Relaxed structures from a DFT study of C on O's site next to C on O's site in HfZrO4 (Pc); polar orthorhombic phase, Hf and Zr in alternate (001) planes, on the O site with 2 Hf at 2.04 to 2.13 Å and 1 Zr at 2.17 Å and the O site with 2 Hf at 2.04 to 2.14 Å and 1 Zr at 2.17 Å

They can include metastable forms, forms that only their symmetry keeps from distorting, and reference structures, such as a clean host or a free molecule. Many lattices were held, and may come from another functional. Learned potentials proposed many of the starting structures, and made any amorphous part.

A supercell with the defect (2 C, 24 Hf, 94 O and 24 Zr atoms, charge +2), relaxed in r2SCAN:
144
Lattice="-5.2731 -10.1022 5.0861 -5.25 5.0511 -10.1482 5.2808 -5.0511 -10.1641" pbc="T T T"
Zr -0.086 -1.123 -17.881
O -1.321 -4.984 -16.573
O -1.313 0.074 -16.462
C -1.687 -2.792 -15.852
C -2.93 -2.915 -15.767
Hf -2.418 -6.238 -15.242
Hf 0.258 -4.028 -15.205
Hf -2.494 -0.801 -14.997
O -3.812 -5.235 -13.979
O -1.185 -4.884 -13.957
O -1.171 0.31 -13.917
O -3.882 -0.053 -13.833
O 0.672 -2.878 -13.462
O -4.549 -7.943 -13.422
O -1.921 -7.225 -13.423
O -4.538 -2.855 -13.434
O -1.946 -2.01 -13.29
Zr -2.755 -8.91 -12.69
Zr -0.14 -6.256 -12.667
Zr -5.39 -6.243 -12.684
Zr 2.491 -3.852 -12.683
Zr -2.759 -3.833 -12.698
Zr -0.116 -1.184 -12.635
Zr -2.77 1.31 -12.557
O -4.034 -10.31 -11.415
O -1.401 -9.912 -11.401
O -4.005 -5.234 -11.426
O 1.241 -5.238 -11.397
O -1.386 -4.843 -11.405
O 3.868 -4.836 -11.409
O -4.043 -0.165 -11.353
O -1.389 0.205 -11.378
O -3.326 -7.9 -10.876
O -5.982 -7.267 -10.876
O -0.705 -7.247 -10.864
O -3.342 -2.848 -10.877
O 1.913 -2.838 -10.891
O -5.982 -2.218 -10.872
O -0.685 -2.178 -10.819
O -3.363 2.23 -10.8
Hf -5.02 -8.898 -10.15
Hf 0.18 -8.939 -10.161
Hf -2.424 -6.208 -10.15
Hf 2.818 -6.228 -10.167
Hf -5.06 -3.897 -10.161
Hf -2.457 -11.275 -10.15
Hf 0.195 -3.877 -10.135
Hf -2.448 -1.166 -10.148
Hf -5.102 1.187 -10.138
O -3.832 -10.284 -8.881
O -1.194 -9.915 -8.886
O -3.808 -5.249 -8.897
O 1.461 -5.248 -8.854
O -6.449 -4.862 -8.897
O -1.176 -4.869 -8.881
O 4.073 -4.843 -8.903
O -3.825 -0.18 -8.862
O -6.457 0.143 -8.928
O -1.2 0.206 -8.88
O -4.528 -7.907 -8.352
O 3.399 -7.255 -8.407
O -7.185 -2.181 -8.36
O -1.945 -12.265 -8.344
O 0.767 -7.957 -8.315
O -7.199 -7.167 -8.305
O -1.885 -7.223 -8.339
O -4.543 -2.923 -8.347
O 0.728 -2.895 -8.313
O -1.925 -2.167 -8.336
O -4.592 2.156 -8.304
Zr 2.555 -9.018 -7.79
Zr -0.142 -11.283 -7.617
Zr -2.767 -8.907 -7.605
Zr -5.389 -6.214 -7.615
Zr -0.12 -6.245 -7.605
Zr -8.036 -3.866 -7.619
Zr -2.754 -3.88 -7.61
Zr 2.497 -3.857 -7.596
Zr -5.377 -1.234 -7.625
Zr -0.148 -1.17 -7.636
Zr -2.778 1.19 -7.613
O 1.274 -10.214 -6.371
O -4.021 -10.269 -6.312
O -1.394 -9.911 -6.325
O -4.011 -5.252 -6.332
O -9.285 -5.221 -6.318
O 1.242 -5.248 -6.256
O -1.375 -4.869 -6.324
O -6.643 -4.844 -6.332
O -3.979 -0.244 -6.318
O -1.399 0.203 -6.328
O -0.714 -12.273 -5.795
O -3.333 -7.9 -5.781
O -0.644 -7.255 -5.784
O -6 -7.25 -5.802
O -3.326 -2.881 -5.78
O -8.625 -2.832 -5.799
O -5.963 -2.22 -5.776
O -0.703 -2.174 -5.799
O -3.531 2.252 -5.807
O 1.957 -2.914 -5.739
Hf 0.183 -13.95 -5.102
Hf -2.455 -11.269 -5.074
Hf 0.156 -8.961 -5.056
Hf -5.082 -8.914 -5.062
Hf -7.686 -6.183 -5.069
Hf -2.434 -6.224 -5.067
Hf -5.061 -3.89 -5.072
Hf -2.428 -1.195 -5.078
Hf 0.142 -3.833 -5.047
O -3.836 -10.295 -3.805
O -1.195 -9.921 -3.81
O -3.829 -5.256 -3.812
O -9.117 -5.244 -3.81
O -6.47 -4.861 -3.802
O -1.206 -4.864 -3.8
O -3.84 -0.202 -3.799
O -1.221 0.201 -3.81
O -1.935 -12.279 -3.266
O -4.576 -7.937 -3.257
O -7.22 -7.208 -3.259
O -1.928 -7.23 -3.262
O -4.571 -2.892 -3.252
O -1.936 -2.17 -3.268
O 0.693 -2.814 -3.25
Zr -2.789 -8.928 -2.533
Zr -5.425 -6.244 -2.525
Zr -0.167 -6.234 -2.499
Zr -2.792 -3.869 -2.537
Zr -0.162 -1.145 -2.531
O -1.402 -9.924 -1.26
O -4.06 -5.242 -1.261
O -1.426 -4.872 -1.257
O -4.035 -10.32 -1.248
O -3.391 -7.921 -0.735
O -6.054 -7.274 -0.716
O -3.36 -2.868 -0.695
O -0.728 -2.177 -0.724
Hf -2.46 -11.267 0.007
Hf -5.103 -8.943 0.003
Hf -2.466 -6.269 -0.037
O -3.858 -5.295 1.221
O -3.842 -10.27 1.261
O -4.589 -7.934 1.816
